Relaxed structures: P6/mmm BaAg5(0001) on C2/m CuAl(001)

4 cells of BaAg5(0001) on 5 of CuAl(001), with [2-1-10] along [1-50]; the film is strained by +2.4% and +0.7% in the plane and −1.3% along its normal. The learned potential PET-MAD placed the film on the substrate, for up to three pairs of terminations. DFT then relaxed up to 6 Å on each side of the interface, with the rest of the substrate held and the rest of the film rigid, and the same atoms of each slab alone.

The interface (60 Ag, 75 Al, 12 Ba and 75 Cu atoms), relaxed in r2SCAN+rVV10:
222
Lattice="-10.1554 -5.966 0 10.1554 -5.966 0 0 0 43.2" pbc="T T F"
Cu -0.007 -11.642 7.518
Al -2.038 -10.246 7.512
Al 2.024 -10.246 7.512
Cu -6.101 -5.676 7.518
Cu -2.038 -5.676 7.518
Cu 2.024 -5.676 7.518
Cu 6.086 -5.676 7.518
Al -4.069 -4.28 7.512
Al -0.007 -4.28 7.512
Al 4.056 -4.28 7.512
Al -8.13 -7.05 7.657
Al -4.068 -7.05 7.657
Al -0.006 -7.05 7.657
Al 4.056 -7.05 7.657
Al 8.119 -7.05 7.657
Cu -4.067 -9.438 8.662
Cu -0.005 -9.438 8.662
Cu 4.058 -9.438 8.662
Cu -6.098 -7.894 8.709
Cu -2.036 -7.894 8.709
Cu 2.026 -7.894 8.709
Cu 6.088 -7.894 8.709
Cu -2.036 -3.472 8.662
Cu 2.026 -3.472 8.662
Cu -0.005 -1.928 8.709
Al 0 -11.746 10.005
Al -6.093 -5.78 10.005
Al -2.031 -5.78 10.005
Al 2.031 -5.78 10.005
Al 6.093 -5.78 10.005
Al -2.032 -9.724 10.25
Al 2.03 -9.724 10.25
Al -4.064 -3.759 10.25
Al -0.001 -3.759 10.25
Al 4.061 -3.759 10.25
Al -4.066 -7.752 10.495
Al -0.004 -7.752 10.495
Al 4.058 -7.752 10.495
Al -2.035 -1.786 10.495
Al 2.027 -1.786 10.495
Cu -0.001 -9.999 11.744
Cu -8.126 -5.642 11.71
Cu -4.064 -5.642 11.71
Cu -0.002 -5.642 11.71
Cu 4.061 -5.642 11.71
Cu 8.123 -5.642 11.71
Cu -6.095 -4.033 11.744
Cu -2.033 -4.033 11.744
Cu 2.03 -4.033 11.744
Cu 6.092 -4.033 11.744
Cu -4.062 -7.804 13.025
Cu 0 -7.804 13.025
Cu 4.062 -7.804 13.025
Al -6.093 -6.36 12.999
Al -2.031 -6.36 12.999
Al 2.031 -6.361 12.999
Al 6.093 -6.361 12.999
Cu -2.031 -1.838 13.025
Cu 2.031 -1.838 13.025
Al 0 -0.394 12.999
Al -2.031 -9.248 13.051
Al 2.031 -9.248 13.051
Al -4.062 -3.282 13.051
Al 0 -3.282 13.051
Al 4.062 -3.282 13.051
Cu -8.124 -5.617 14.303
Cu -4.062 -5.617 14.303
Cu 0 -5.617 14.303
Cu 4.062 -5.617 14.303
Cu 8.124 -5.617 14.303
Cu 0 -9.945 14.371
Cu -6.093 -3.979 14.371
Cu -2.031 -3.979 14.371
Cu 2.031 -3.979 14.371
Cu 6.093 -3.979 14.371
Al -4.062 -7.863 15.614
Al 0 -7.863 15.614
Al 4.062 -7.863 15.614
Al -2.031 -1.897 15.614
Al 2.031 -1.897 15.614
Al 0 -11.819 15.83
Al -6.093 -5.853 15.83
Al -2.031 -5.853 15.83
Al 2.031 -5.853 15.83
Al 6.093 -5.853 15.83
Al -2.031 -9.809 16.046
Al 2.031 -9.809 16.046
Al -4.062 -3.843 16.046
Al 0 -3.843 16.046
Al 4.062 -3.844 16.046
Cu -6.093 -7.728 17.29
Cu -2.031 -7.728 17.29
Cu 2.031 -7.728 17.29
Cu 6.093 -7.728 17.29
Cu 0 -1.762 17.29
Cu -8.124 -6.09 17.357
Cu -4.062 -6.09 17.357
Cu 0 -6.09 17.357
Cu 4.062 -6.09 17.357
Cu 8.124 -6.09 17.357
Cu -2.035 -9.885 18.628
Cu 2.027 -9.873 18.613
Al -4.062 -8.45 18.6
Al 0.002 -8.44 18.616
Al 4.064 -8.429 18.627
Cu -4.061 -3.897 18.625
Cu 0.005 -3.907 18.614
Cu 4.066 -3.919 18.626
Al -2.032 -2.462 18.629
Al 2.029 -2.474 18.615
Al -0.01 -11.321 18.67
Al 2.041 -5.356 18.671
Al 6.093 -5.366 18.681
Al -6.092 -5.336 18.652
Al -2.032 -5.336 18.653
Cu -6.087 -7.728 19.897
Cu -2.036 -7.729 19.898
Cu 2.043 -7.728 19.944
Cu 6.094 -7.72 19.941
Cu -8.131 -6.077 19.907
Cu -4.061 -6.082 19.906
Cu 0.007 -6.079 19.908
Cu 4.07 -6.093 19.949
Cu -0.011 -1.76 19.944
Cu 8.116 -6.09 19.951
Al -2.106 -9.968 21.226
Al 1.963 -9.985 21.207
Al -4.06 -4.016 21.23
Al 0.072 -4.018 21.205
Al 4.131 -4.004 21.217
Al -4.059 -7.873 21.491
Al -0.008 -7.824 21.501
Al -6.084 -5.93 21.535
Al -2.037 -5.93 21.537
Al 2.04 -1.857 21.498
Al 0.005 -11.864 21.614
Al 4.087 -7.816 21.588
Al 2.027 -5.901 21.615
Al -2.053 -1.844 21.592
Al 6.091 -5.953 21.688
Cu -6.151 -3.921 22.67
Cu -1.967 -3.917 22.665
Cu -0.205 -9.755 22.798
Cu 1.988 -8.166 22.815
Cu -6.089 -8.045 22.812
Cu -2.032 -8.04 22.824
Cu 2.234 -3.789 22.794
Cu 0.048 -2.203 22.818
Cu 6.078 -3.882 22.901
Cu 6.094 -8.323 23.014
Ag 3.061 -6.065 24.082
Ag 9.143 -6.081 24.086
Ag 1.663 -10.553 24.191
Ag 0.372 -4.574 24.206
Ag -6.099 -5.876 24.366
Ag -2.033 -5.859 24.367
Ag -4.061 -7.713 24.507
Ag 6.089 -6.145 24.458
Ag -2.102 -9.676 24.785
Ag 3.863 -8.636 24.77
Ag 4.096 -3.667 24.81
Ag -1.838 -2.68 24.774
Ba 0.717 -7.692 25.915
Ba 1.286 -1.722 25.964
Ag -0.338 -10.769 26.575
Ag 2.345 -4.816 26.575
Ag -5.685 -7.22 26.724
Ag -2.452 -7.21 26.726
Ag 4.423 -6.902 26.695
Ag 7.75 -6.902 26.691
Ag -7.414 -4.527 26.668
Ag -0.727 -4.537 26.674
Ba -4.072 -4.119 26.685
Ba 6.089 -4.125 27.297
Ag 3.52 -8.697 28.805
Ag -1.504 -2.731 28.803
Ag 1.065 -10.231 28.898
Ag -1.383 -8.73 28.859
Ag 6.087 -7.248 28.933
Ag 0.952 -4.264 28.901
Ag 3.404 -2.765 28.863
Ag -4.07 -7.152 28.992
Ag -6.605 -5.772 28.963
Ag -1.536 -5.772 28.969
Ag 3.446 -5.757 28.986
Ag 8.729 -5.76 28.986
Ag -0.684 -10.221 31.158
Ag 2.699 -10.222 31.157
Ag -5.762 -7.238 31.158
Ag -2.379 -7.239 31.157
Ba 1.007 -7.238 31.158
Ag 4.393 -7.238 31.158
Ag 7.777 -7.239 31.157
Ba -4.07 -4.255 31.158
Ag -0.684 -4.255 31.158
Ag 2.699 -4.256 31.157
Ba 6.085 -4.255 31.158
Ba 1.007 -1.272 31.158
Ag 1.01 -10.217 33.391
Ag -1.532 -8.727 33.407
Ag 3.544 -8.729 33.411
Ag -4.068 -7.234 33.391
Ag 6.088 -7.234 33.391
Ag -6.609 -5.744 33.407
Ag -1.534 -5.746 33.411
Ag 3.546 -5.744 33.407
Ag 8.621 -5.747 33.411
Ag 1.01 -4.251 33.391
Ag -1.532 -2.762 33.407
Ag 3.543 -2.764 33.411
Ag -0.659 -10.208 35.638
Ag 2.664 -10.219 35.648
Ag -5.736 -7.225 35.638
Ag -2.413 -7.236 35.648
Ag 4.419 -7.225 35.638
Ag 7.742 -7.236 35.648
Ag 2.664 -4.253 35.648
Ag -0.659 -4.242 35.638
Ba 1.003 -7.232 35.752
Ba -4.074 -4.249 35.752
Ba 6.081 -4.249 35.752
Ba 1.003 -1.266 35.752

The strained slab of P6/mmm BaAg5(0001) alone (60 Ag and 12 Ba atoms), relaxed in r2SCAN+rVV10:
72
Lattice="-10.1554 -5.966 0 10.1554 -5.966 0 0 0 25.6" pbc="T T F"
Ag 1.002 -10.235 7.163
Ag -1.539 -8.744 7.18
Ag 3.541 -8.743 7.182
Ag -4.076 -7.252 7.163
Ag 6.08 -7.252 7.163
Ag -6.617 -5.761 7.18
Ag -1.537 -5.76 7.182
Ag 3.539 -5.761 7.18
Ag 8.619 -5.76 7.182
Ag 1.002 -4.269 7.163
Ag -1.539 -2.778 7.18
Ag 3.541 -2.777 7.182
Ba 1.004 -7.255 9.228
Ba -4.074 -4.272 9.228
Ba 6.081 -4.272 9.228
Ba 1.004 -1.289 9.228
Ag -0.679 -10.232 9.382
Ag 2.69 -10.237 9.383
Ag -2.387 -7.254 9.383
Ag 7.768 -7.254 9.383
Ag -5.757 -7.249 9.382
Ag 4.398 -7.249 9.382
Ag -0.679 -4.266 9.382
Ag 2.69 -4.271 9.383
Ag 1.005 -10.233 11.605
Ag -1.533 -8.749 11.601
Ag 3.543 -8.747 11.599
Ag -4.073 -7.25 11.605
Ag 6.083 -7.25 11.605
Ag -6.61 -5.766 11.601
Ag -1.535 -5.764 11.599
Ag 3.545 -5.766 11.601
Ag 8.621 -5.764 11.599
Ag 1.005 -4.267 11.605
Ag -1.533 -2.783 11.601
Ag 3.543 -2.781 11.599
Ag -0.684 -10.238 13.843
Ag 2.7 -10.238 13.843
Ag -5.762 -7.255 13.843
Ag -2.378 -7.255 13.843
Ba 1.008 -7.255 13.843
Ag 4.394 -7.255 13.843
Ag 7.777 -7.255 13.843
Ba -4.07 -4.272 13.843
Ag -0.684 -4.272 13.843
Ag 2.7 -4.272 13.843
Ba 6.085 -4.272 13.843
Ba 1.008 -1.289 13.843
Ag 1.01 -10.234 16.076
Ag -1.531 -8.744 16.093
Ag 3.544 -8.746 16.097
Ag -4.068 -7.251 16.076
Ag 6.088 -7.251 16.076
Ag -6.609 -5.761 16.093
Ag -1.534 -5.763 16.097
Ag 3.546 -5.761 16.093
Ag 8.622 -5.763 16.097
Ag 1.01 -4.268 16.076
Ag -1.531 -2.778 16.093
Ag 3.544 -2.78 16.097
Ag -0.659 -10.225 18.323
Ag 2.665 -10.236 18.334
Ag -2.413 -7.253 18.334
Ag 7.742 -7.253 18.334
Ag -5.736 -7.242 18.323
Ag 4.419 -7.242 18.323
Ag -0.658 -4.259 18.323
Ag 2.665 -4.27 18.334
Ba 1.004 -7.249 18.437
Ba -4.074 -4.266 18.437
Ba 6.081 -4.266 18.437
Ba 1.004 -1.283 18.437

The interface (60 Ag, 75 Al, 12 Ba and 75 Cu atoms), relaxed in r2SCAN+rVV10:
222
Lattice="-10.1554 -5.966 0 10.1554 -5.966 0 0 0 43.2" pbc="T T F"
Cu -4.063 -9.511 7.388
Cu -0.001 -9.511 7.388
Cu 4.061 -9.511 7.388
Cu -6.097 -7.9 7.435
Cu -2.035 -7.9 7.435
Cu 2.027 -7.901 7.435
Cu 6.089 -7.901 7.435
Cu -2.032 -3.545 7.388
Cu 2.03 -3.545 7.388
Cu -0.004 -1.934 7.435
Al -0.003 -11.751 8.514
Al -6.096 -5.785 8.514
Al -2.034 -5.785 8.514
Al 2.028 -5.785 8.514
Al 6.09 -5.785 8.514
Al -2.033 -9.921 8.586
Al 2.029 -9.921 8.586
Al -4.064 -3.955 8.586
Al -0.002 -3.955 8.586
Al 4.06 -3.955 8.586
Al -4.068 -7.672 8.924
Al -0.006 -7.672 8.924
Al 4.056 -7.672 8.924
Al -2.037 -1.706 8.924
Al 2.025 -1.706 8.924
Cu -0.002 -9.973 10.251
Cu -8.126 -5.62 10.254
Cu -4.064 -5.62 10.254
Cu -0.002 -5.62 10.254
Cu 4.061 -5.62 10.254
Cu 8.123 -5.62 10.254
Cu -6.096 -4.007 10.251
Cu -2.034 -4.007 10.251
Cu 2.029 -4.007 10.251
Cu 6.091 -4.007 10.251
Al -2.032 -9.228 11.527
Al 2.03 -9.228 11.527
Cu -4.065 -7.801 11.516
Cu -0.003 -7.801 11.516
Cu 4.059 -7.801 11.516
Al -6.094 -6.374 11.474
Al -2.032 -6.374 11.474
Al 2.031 -6.374 11.474
Al 6.093 -6.374 11.474
Al -4.063 -3.262 11.527
Al -0.001 -3.262 11.527
Al 4.061 -3.262 11.527
Cu -2.034 -1.835 11.516
Cu 2.028 -1.835 11.516
Al 0 -0.408 11.474
Cu 0 -9.945 12.849
Cu -8.124 -5.617 12.781
Cu -4.062 -5.617 12.781
Cu 0 -5.617 12.781
Cu 4.062 -5.617 12.781
Cu 8.124 -5.617 12.781
Cu -6.093 -3.979 12.849
Cu -2.031 -3.979 12.849
Cu 2.031 -3.979 12.849
Cu 6.093 -3.979 12.849
Al -4.062 -7.863 14.093
Al 0 -7.863 14.093
Al 4.062 -7.863 14.093
Al -2.031 -1.897 14.093
Al 2.031 -1.897 14.093
Al 0 -11.819 14.309
Al -6.093 -5.853 14.309
Al -2.031 -5.853 14.309
Al 2.031 -5.853 14.309
Al 6.093 -5.853 14.309
Al -2.031 -9.809 14.524
Al 2.031 -9.809 14.524
Al -4.062 -3.843 14.524
Al 0 -3.843 14.524
Al 4.062 -3.844 14.524
Cu -6.093 -7.728 15.768
Cu -2.031 -7.728 15.768
Cu 2.031 -7.728 15.768
Cu 6.093 -7.728 15.768
Cu -8.124 -6.09 15.835
Cu -4.062 -6.09 15.835
Cu 0 -6.09 15.835
Cu 4.062 -6.09 15.835
Cu 8.124 -6.09 15.835
Cu 0 -1.762 15.768
Al 0 -11.312 17.139
Cu -2.031 -9.868 17.113
Cu 2.031 -9.868 17.113
Al -4.062 -8.424 17.088
Al 0 -8.424 17.088
Al 4.062 -8.424 17.088
Al -6.093 -5.346 17.139
Al -2.031 -5.346 17.139
Al 2.031 -5.346 17.139
Al 6.093 -5.346 17.139
Cu -4.062 -3.902 17.113
Cu 0 -3.902 17.113
Cu 4.062 -3.902 17.113
Al -2.031 -2.458 17.088
Al 2.031 -2.458 17.088
Cu -6.093 -7.703 18.383
Cu -2.015 -7.676 18.386
Cu 2.034 -7.675 18.425
Cu 6.09 -7.675 18.425
Cu -8.135 -6.082 18.43
Cu -4.051 -6.082 18.429
Cu 4.062 -6.068 18.434
Cu -0.015 -1.71 18.386
Cu -0.005 -6.05 18.468
Cu 8.13 -6.051 18.468
Al 2.038 -9.936 19.634
Al -4.068 -3.97 19.634
Al -1.984 -9.904 19.688
Al -0.045 -3.938 19.688
Al 4.063 -4.019 19.751
Al -4.045 -7.985 19.882
Al 2.015 -2.019 19.882
Al -0.047 -7.903 19.976
Al -1.982 -1.938 19.975
Al -6.093 -5.964 20.084
Al 1.942 -5.861 20.119
Al 6.184 -5.861 20.118
Al 4.063 -7.625 20.225
Al -10.09 -5.935 20.155
Al -2.096 -5.934 20.155
Cu -6.093 -3.873 21.115
Cu -0.064 -9.808 21.405
Cu 1.985 -8.209 21.388
Cu 6.141 -8.209 21.387
Cu -6.092 -8.129 21.39
Cu -1.965 -3.842 21.406
Cu 2.144 -3.806 21.475
Cu 5.983 -3.806 21.473
Cu -2.078 -8.252 21.583
Cu 0.049 -2.287 21.586
Cu 2.686 -6.112 22.449
Al 0.192 -4.809 22.431
Al 7.936 -4.806 22.433
Al -4.117 -7.247 22.533
Cu 5.447 -6.112 22.451
Al 2.089 -1.28 22.533
Al 2.023 -10.382 22.587
Cu -1.947 -6.029 22.64
Cu -6.092 -5.807 22.611
Al -4.052 -4.417 22.585
Cu -0.081 -0.062 22.641
Al 0.006 -7.564 22.838
Al -2.036 -1.595 22.836
Al 4.064 -8.368 22.992
Al 4.066 -4.101 23.174
Ag -0.628 -9.904 24.314
Ag -1.396 -3.936 24.312
Ag 1.426 -2.97 24.347
Ag -3.446 -8.931 24.351
Ag 1.843 -8.486 24.468
Ag -6.09 -7.698 24.481
Ag -3.869 -2.521 24.467
Ag 4.066 -6.514 24.717
Ag -8.463 -5.819 24.706
Ag -3.718 -5.817 24.705
Ag 1.288 -5.704 24.678
Ag 6.842 -5.701 24.681
Ba -1.066 -7.065 26.509
Ba -0.957 -1.102 26.507
Ba -6.091 -4.244 26.579
Ag 0.735 -10.024 26.734
Ag -2.76 -4.057 26.733
Ag -2.551 -10.028 26.764
Ag -7.746 -7.369 26.792
Ag -4.432 -7.366 26.793
Ag 0.535 -4.062 26.763
Ag 2.357 -7.177 26.86
Ag 5.776 -7.179 26.859
Ba 4.07 -4.226 26.962
Ag -8.614 -5.683 28.945
Ag -3.563 -5.682 28.945
Ag -0.96 -10.139 29.008
Ag -3.489 -8.66 29.041
Ag 1.526 -8.664 29.034
Ag -6.088 -7.182 29.029
Ag 4.067 -7.209 29.047
Ag 1.45 -5.666 29.012
Ag 6.686 -5.667 29.011
Ag -1.061 -4.172 29.006
Ag -3.547 -2.699 29.034
Ag 1.469 -2.695 29.042
Ag -2.702 -10.149 31.247
Ag 0.681 -10.149 31.246
Ag -7.78 -7.166 31.247
Ag -4.396 -7.166 31.246
Ba -1.01 -7.165 31.247
Ag 2.376 -7.166 31.247
Ag 5.759 -7.166 31.246
Ba -6.088 -4.182 31.247
Ag -2.702 -4.183 31.247
Ag 0.681 -4.183 31.246
Ba 4.067 -4.183 31.247
Ba -1.01 -1.199 31.247
Ag -1.008 -10.145 33.48
Ag -3.549 -8.655 33.497
Ag 1.526 -8.657 33.501
Ag -6.086 -7.162 33.48
Ag 4.07 -7.162 33.48
Ag -8.627 -5.672 33.497
Ag -3.552 -5.674 33.501
Ag 1.528 -5.672 33.497
Ag 6.603 -5.674 33.501
Ag -1.008 -4.179 33.48
Ag -3.549 -2.689 33.497
Ag 1.526 -2.691 33.501
Ag -2.677 -10.136 35.727
Ag 0.646 -10.147 35.738
Ag -7.754 -7.153 35.727
Ag -4.431 -7.164 35.738
Ag 2.401 -7.153 35.727
Ag 5.724 -7.164 35.738
Ag -2.677 -4.17 35.727
Ag 0.647 -4.181 35.738
Ba -1.014 -7.159 35.841
Ba -6.092 -4.176 35.841
Ba 4.063 -4.176 35.841
Ba -1.015 -1.193 35.841

The interface (60 Ag, 75 Al, 12 Ba and 75 Cu atoms), relaxed in r2SCAN+rVV10:
222
Lattice="-10.1554 -5.966 0 10.1554 -5.966 0 0 0 43.2" pbc="T T F"
Al -0.003 -11.887 7.485
Al -2.037 -9.642 7.494
Al 2.025 -9.642 7.494
Al -6.096 -5.921 7.485
Al -2.034 -5.921 7.485
Al 2.028 -5.921 7.485
Al 6.091 -5.921 7.485
Al -4.068 -3.676 7.494
Al -0.006 -3.676 7.494
Al 4.056 -3.676 7.494
Al -4.069 -7.795 7.849
Al -0.007 -7.795 7.849
Al 4.056 -7.795 7.849
Al -2.038 -1.829 7.849
Al 2.025 -1.829 7.849
Cu -8.126 -5.612 9.049
Cu -4.064 -5.612 9.049
Cu -0.002 -5.612 9.049
Cu 4.061 -5.612 9.049
Cu 8.123 -5.612 9.049
Cu -0.003 -9.969 9.085
Cu -6.096 -4.003 9.085
Cu -2.034 -4.003 9.085
Cu 2.028 -4.003 9.085
Cu 6.09 -4.003 9.085
Al -2.033 -9.224 10.395
Al 2.029 -9.224 10.395
Cu -4.066 -7.782 10.426
Cu -0.004 -7.782 10.426
Cu 4.058 -7.782 10.426
Al -6.095 -6.348 10.36
Al -2.033 -6.348 10.36
Al 2.03 -6.348 10.36
Al 6.092 -6.348 10.36
Al -4.064 -3.258 10.395
Al -0.002 -3.258 10.395
Al 4.06 -3.258 10.395
Cu -2.035 -1.816 10.426
Cu 2.027 -1.816 10.426
Al -0.002 -0.382 10.36
Cu -0.002 -9.953 11.709
Cu -8.126 -5.6 11.685
Cu -4.064 -5.6 11.685
Cu -0.002 -5.6 11.685
Cu 4.06 -5.6 11.685
Cu 8.123 -5.6 11.685
Cu -6.095 -3.987 11.709
Cu -2.033 -3.987 11.709
Cu 2.029 -3.987 11.709
Cu 6.091 -3.987 11.709
Al -4.062 -7.863 12.956
Al 0 -7.863 12.956
Al 4.062 -7.863 12.956
Al -2.031 -1.897 12.956
Al 2.031 -1.897 12.956
Al 0 -11.819 13.171
Al -6.093 -5.853 13.171
Al -2.031 -5.853 13.171
Al 2.031 -5.853 13.171
Al 6.093 -5.853 13.171
Al -2.031 -9.809 13.387
Al 2.031 -9.809 13.387
Al -4.062 -3.843 13.387
Al 0 -3.843 13.387
Al 4.062 -3.844 13.387
Cu -6.093 -7.728 14.631
Cu -2.031 -7.728 14.631
Cu 2.031 -7.728 14.631
Cu 6.093 -7.728 14.631
Cu 0 -1.762 14.631
Cu -8.124 -6.09 14.698
Cu -4.062 -6.09 14.698
Cu 0 -6.09 14.698
Cu 4.062 -6.09 14.698
Cu 8.124 -6.09 14.698
Al 0 -11.312 16.002
Cu -2.031 -9.868 15.976
Cu 2.031 -9.868 15.976
Al -4.062 -8.424 15.951
Al 0 -8.424 15.951
Al 4.062 -8.424 15.951
Al -6.093 -5.346 16.002
Al -2.031 -5.346 16.002
Al 2.031 -5.346 16.002
Al 6.093 -5.346 16.002
Cu -4.062 -3.902 15.976
Cu 0 -3.902 15.976
Cu 4.062 -3.902 15.976
Al -2.031 -2.458 15.951
Al 2.031 -2.458 15.951
Cu -6.093 -7.68 17.254
Cu -2.031 -7.68 17.254
Cu 2.031 -7.68 17.254
Cu 6.093 -7.68 17.254
Cu -8.124 -6.043 17.322
Cu -4.062 -6.043 17.322
Cu 0 -6.043 17.322
Cu 4.062 -6.043 17.322
Cu 8.124 -6.043 17.322
Cu 0 -1.714 17.254
Al 2.035 -9.919 18.538
Al -2.036 -9.938 18.559
Al -4.054 -3.972 18.56
Al 0.008 -3.985 18.594
Al 4.058 -3.986 18.595
Al -4.066 -7.924 18.784
Al 0.013 -7.903 18.773
Al 4.053 -7.899 18.777
Al -2.025 -1.959 18.783
Al 2.033 -1.961 18.801
Al 0.002 -11.88 18.968
Al -6.093 -5.914 18.968
Al -2.033 -5.904 19.013
Al 2.031 -5.909 19.031
Al 6.1 -5.904 19.012
Cu -0.02 -9.798 20.167
Cu -2.02 -8.137 20.227
Cu 6.086 -8.137 20.229
Cu -6.064 -3.833 20.167
Cu -6.08 -8.175 20.277
Cu 2.038 -8.167 20.312
Cu -2.021 -3.83 20.259
Cu 2.036 -3.831 20.286
Cu 6.088 -3.83 20.26
Cu -0.008 -2.21 20.276
Al 2.038 -10.588 21.38
Cu -6.071 -6.002 21.483
Cu -0.013 -0.037 21.482
Al -2.014 -10.562 21.59
Al -3.998 -7.415 21.639
Al 0.05 -7.383 21.584
Al 4.021 -7.38 21.603
Cu -1.997 -5.983 21.616
Cu 6.069 -5.982 21.613
Cu 2.035 -5.936 21.636
Al -4.069 -4.595 21.595
Al -2.086 -1.447 21.631
Al 0.011 -4.491 21.741
Al 2.034 -1.41 21.661
Al 4.06 -4.492 21.753
Cu 0.149 -9.745 22.594
Cu -6.229 -3.77 22.595
Cu -1.882 -8.359 22.701
Cu 5.967 -8.354 22.702
Cu -6.049 -8.085 22.79
Cu -2.1 -3.752 22.799
Cu 6.18 -3.748 22.798
Cu -0.041 -2.116 22.791
Cu 2.034 -3.542 22.87
Cu 2.03 -8.105 22.978
Ag -0.757 -6.346 24.1
Ag 4.893 -6.334 24.121
Ag -5.654 -5.896 24.208
Ag 9.761 -5.897 24.218
Ag 2.052 -10.411 24.386
Ag 2.068 -5.646 24.388
Ag -3.47 -7.63 24.466
Ag -2.572 -1.675 24.46
Ag -0.269 -3.697 24.655
Ag 4.376 -3.682 24.664
Ag -0.446 -9.018 24.868
Ag 4.565 -9.023 24.867
Ba 2.052 -1.933 26.083
Ba -3.049 -4.557 26.394
Ba 7.167 -4.552 26.39
Ag 0.449 -10.942 26.718
Ag -4.88 -7.58 26.718
Ag -1.531 -7.416 26.709
Ag 5.657 -7.423 26.712
Ag -6.486 -4.981 26.714
Ag -1.167 -1.61 26.716
Ba 2.063 -7.975 26.813
Ag 0.474 -5.101 26.76
Ag 3.653 -5.102 26.764
Ag -0.543 -9.25 28.856
Ag -3.084 -7.764 28.942
Ag -5.488 -3.287 28.855
Ag -0.441 -3.308 28.859
Ag 4.567 -3.309 28.862
Ag -2.947 -1.801 28.945
Ag -5.589 -6.268 29.004
Ag -0.531 -6.272 29.022
Ag 4.658 -6.274 29.023
Ag -8.093 -4.799 28.971
Ag 2.063 -4.791 28.991
Ag -0.44 -0.305 29.004
Ag 0.371 -10.746 31.182
Ag -4.706 -7.763 31.182
Ag -1.323 -7.763 31.182
Ba 2.063 -7.762 31.182
Ag 5.449 -7.763 31.182
Ag -6.4 -4.78 31.182
Ba -3.014 -4.779 31.182
Ag 0.371 -4.78 31.182
Ag 3.755 -4.78 31.182
Ba 7.141 -4.779 31.182
Ag -1.323 -1.797 31.182
Ba 2.063 -1.796 31.182
Ag -0.476 -9.252 33.432
Ag -3.012 -7.759 33.415
Ag -5.553 -6.269 33.432
Ag -0.478 -6.271 33.436
Ag 4.602 -6.269 33.432
Ag -8.09 -4.776 33.415
Ag 2.066 -4.776 33.415
Ag -5.556 -3.288 33.436
Ag -0.476 -3.286 33.432
Ag 4.599 -3.288 33.436
Ag -3.012 -1.793 33.415
Ag -0.478 -0.305 33.436
Ag 0.397 -10.733 35.662
Ag -1.358 -7.761 35.673
Ag -4.681 -7.75 35.662
Ag 5.475 -7.75 35.662
Ag -6.435 -4.778 35.673
Ag 0.397 -4.767 35.662
Ag 3.72 -4.778 35.673
Ag -1.358 -1.795 35.673
Ba 2.059 -7.756 35.776
Ba -3.019 -4.773 35.776
Ba 7.137 -4.773 35.776
Ba 2.059 -1.79 35.776
